Relaxed structures: CaLaSi2

Films of CaLaSi2 with (001) faces were cut to different thicknesses. Each has the bulk's composition, and bare surfaces. Indices refer to the conventional cell of the ordered crystal (Cmcm). The in-plane lattice was held at the bulk's, and all atoms relaxed.

CaLaSi2 (Cmcm), relaxed in PBEsol:
{"group": "Cmcm", "cell": {"a": 4.501, "b": 12.985, "c": 6.563}, "sites": [["Ca", "4c", 0, 0.2233, 0.75], ["La", "4c", 0, 0.0543, 0.25], ["Si", "8f", 0, 0.4083, 0.066]]}

CaLaSi2 (Cmcm), relaxed in r2SCAN+D3(BJ):
{"group": "Cmcm", "cell": {"a": 4.548, "b": 12.996, "c": 6.59}, "sites": [["Ca", "4c", 0, 0.2232, 0.75], ["La", "4c", 0, 0.0546, 0.25], ["Si", "8f", 0, 0.4068, 0.0676]]}

The (001) surface of CaLaSi2 (Cmcm), 6.6 Å film, relaxed in r2SCAN:
8
Lattice="6.9679 -0.0003 0 -1.4954 4.3135 0 0 0 18.6965" pbc="T T F"
Si 0.68 2.652 6.751
La 5.061 4.171 7.437
Ca 2.801 0.971 7.86
Si 0.35 2.537 9.116
Si 5.123 1.776 9.58
Ca 2.672 3.342 10.836
La 0.411 0.142 11.259
Si 4.793 1.662 11.945

The (001) surface of CaLaSi2 (Cmcm), 6.6 Å film, relaxed in PBEsol:
8
Lattice="6.8714 0 0 -1.4745 4.2531 0 0 0 18.6965" pbc="T T F"
Si 0.624 2.598 6.736
La 4.956 4.1 7.47
Ca 2.763 0.958 7.847
Si 0.352 2.504 9.101
Si 5.045 1.749 9.595
Ca 2.634 3.295 10.849
La 0.441 0.153 11.226
Si 4.773 1.655 11.961

The (001) surface of CaLaSi2 (Cmcm), 6.6 Å film, relaxed in r2SCAN+D3(BJ):
8
Lattice="6.8844 -0.0203 0 -1.4899 4.2975 0 0 0 18.6965" pbc="T T F"
Si 0.655 2.634 6.736
La 4.961 4.127 7.437
Ca 2.764 0.958 7.852
Si 0.345 2.527 9.102
Si 5.049 1.75 9.594
Ca 2.63 3.319 10.845
La 0.434 0.15 11.259
Si 4.74 1.643 11.961

The (001) surface of CaLaSi2 (Cmcm), 9.8 Å film, relaxed in r2SCAN:
12
Lattice="6.9679 -0.0003 0 -1.4954 4.3135 0 0 0 21.9781" pbc="T T F"
Si 0.492 2.586 6.607
La 4.954 4.134 7.417
Ca 2.697 0.935 7.809
Si 0.31 2.523 8.97
Si 5.059 1.754 9.727
La 0.591 0.205 10.989
Ca 2.637 3.33 10.989
Si 5.059 1.754 12.251
Si 0.31 2.523 13.008
Ca 2.697 0.935 14.169
La 4.954 4.134 14.561
Si 0.492 2.586 15.371

The (001) surface of CaLaSi2 (Cmcm), 9.8 Å film, relaxed in PBEsol:
12
Lattice="6.8714 0 0 -1.4745 4.2531 0 0 0 21.9781" pbc="T T F"
Si 0.461 2.542 6.626
La 4.838 4.06 7.492
Ca 2.68 0.929 7.807
Si 0.321 2.493 8.981
Si 4.999 1.733 9.731
La 0.619 0.215 10.989
Ca 2.615 3.289 10.989
Si 4.999 1.733 12.247
Si 0.321 2.493 12.998
Ca 2.68 0.929 14.171
La 4.838 4.06 14.486
Si 0.461 2.542 15.352

The (001) surface of CaLaSi2 (Cmcm), 9.8 Å film, relaxed in r2SCAN+D3(BJ):
12
Lattice="6.8844 -0.0203 0 -1.4899 4.2975 0 0 0 21.9781" pbc="T T F"
Si 0.482 2.574 6.609
La 4.859 4.091 7.426
Ca 2.672 0.926 7.809
Si 0.308 2.514 8.969
Si 4.987 1.729 9.733
La 0.598 0.207 10.989
Ca 2.596 3.307 10.989
Si 4.987 1.729 12.246
Si 0.308 2.514 13.009
Ca 2.672 0.926 14.169
La 4.859 4.091 14.552
Si 0.482 2.574 15.369

The (001) surface of CaLaSi2 (Cmcm), 13.1 Å film, relaxed in r2SCAN:
16
Lattice="6.9679 -0.0003 0 -1.4954 4.3135 0 0 0 25.2597" pbc="T T F"
Si 0.694 2.656 6.635
La 5.103 4.185 7.41
Ca 2.859 0.991 7.82
Si 0.448 2.571 8.99
Si 5.192 1.8 9.617
La 0.704 0.244 11.05
Ca 2.744 3.367 10.96
Si 5.071 1.758 12.068
Si 0.402 2.555 13.192
La 4.769 4.069 14.21
Ca 2.729 0.946 14.3
Si 0.28 2.513 15.643
Si 5.024 1.742 16.27
Ca 2.613 3.322 17.44
La 0.37 0.128 17.85
Si 4.779 1.657 18.624

The (001) surface of CaLaSi2 (Cmcm), 13.1 Å film, relaxed in PBEsol:
16
Lattice="6.8714 0 0 -1.4745 4.2531 0 0 0 25.2597" pbc="T T F"
Si 0.631 2.601 6.661
La 4.978 4.108 7.485
Ca 2.811 0.975 7.839
Si 0.437 2.534 9.014
Si 5.11 1.771 9.658
Ca 2.7 3.318 10.977
La 0.704 0.244 11.054
Si 5.019 1.74 12.109
Si 0.378 2.513 13.151
La 4.693 4.009 14.205
Ca 2.697 0.935 14.283
Si 0.287 2.482 15.602
Si 4.96 1.72 16.246
Ca 2.586 3.279 17.421
La 0.418 0.145 17.775
Si 4.766 1.652 18.599

The (001) surface of CaLaSi2 (Cmcm), 13.1 Å film, relaxed in r2SCAN+D3(BJ):
16
Lattice="6.8844 -0.0203 0 -1.4899 4.2975 0 0 0 25.2597" pbc="T T F"
Si 0.665 2.638 6.64
La 4.992 4.138 7.425
Ca 2.816 0.976 7.826
Si 0.435 2.558 8.993
Si 5.109 1.771 9.636
Ca 2.694 3.341 10.969
La 0.704 0.244 11.051
Si 5.002 1.734 12.08
Si 0.393 2.543 13.18
La 4.69 4.033 14.209
Ca 2.7 0.936 14.291
Si 0.285 2.506 15.623
Si 4.96 1.72 16.267
Ca 2.578 3.301 17.434
La 0.402 0.14 17.834
Si 4.73 1.64 18.619

The (001) surface of CaLaSi2 (Cmcm), 16.4 Å film, relaxed in r2SCAN:
20
Lattice="6.9679 -0.0003 0 -1.4954 4.3135 0 0 0 28.5413" pbc="T T F"
Si 0.569 2.613 6.606
La 4.99 4.146 7.393
Ca 2.752 0.954 7.8
Si 0.349 2.537 8.961
Si 5.096 1.767 9.633
La 0.606 0.21 11.01
Ca 2.646 3.333 10.973
Si 5.01 1.737 12.107
Si 0.344 2.535 13.074
Ca 2.688 0.932 14.271
La 4.728 4.055 14.271
Si 0.344 2.535 15.467
Si 5.01 1.737 16.435
La 0.606 0.21 17.532
Ca 2.646 3.333 17.568
Si 5.096 1.767 18.908
Si 0.349 2.537 19.58
Ca 2.752 0.954 20.742
La 4.99 4.146 21.148
Si 0.569 2.613 21.935

The (001) surface of CaLaSi2 (Cmcm), 16.4 Å film, relaxed in PBEsol:
20
Lattice="6.8714 0 0 -1.4745 4.2531 0 0 0 28.5413" pbc="T T F"
Si 0.527 2.565 6.65
La 4.883 4.075 7.483
Ca 2.721 0.943 7.833
Si 0.352 2.504 9.003
Si 5.028 1.743 9.678
La 0.618 0.214 11.033
Ca 2.619 3.29 10.998
Si 4.964 1.721 12.148
Si 0.335 2.498 13.071
Ca 2.665 0.924 14.271
La 4.661 3.998 14.271
Si 0.335 2.498 15.471
Si 4.964 1.721 16.394
La 0.618 0.214 17.508
Ca 2.619 3.29 17.543
Si 5.028 1.743 18.863
Si 0.352 2.504 19.538
Ca 2.721 0.943 20.708
La 4.883 4.075 21.058
Si 0.527 2.565 21.892

The (001) surface of CaLaSi2 (Cmcm), 16.4 Å film, relaxed in r2SCAN+D3(BJ):
20
Lattice="6.8844 -0.0203 0 -1.4899 4.2975 0 0 0 28.5413" pbc="T T F"
Si 0.553 2.599 6.621
La 4.89 4.102 7.417
Ca 2.72 0.943 7.813
Si 0.344 2.526 8.974
Si 5.021 1.741 9.656
La 0.614 0.213 11.022
Ca 2.607 3.311 10.985
Si 4.944 1.714 12.12
Si 0.343 2.526 13.077
Ca 2.664 0.924 14.271
La 4.651 4.02 14.271
Si 0.343 2.526 15.464
Si 4.944 1.714 16.422
La 0.614 0.213 17.519
Ca 2.607 3.311 17.556
Si 5.021 1.741 18.885
Si 0.344 2.526 19.567
Ca 2.72 0.943 20.728
La 4.89 4.102 21.124
Si 0.553 2.599 21.92
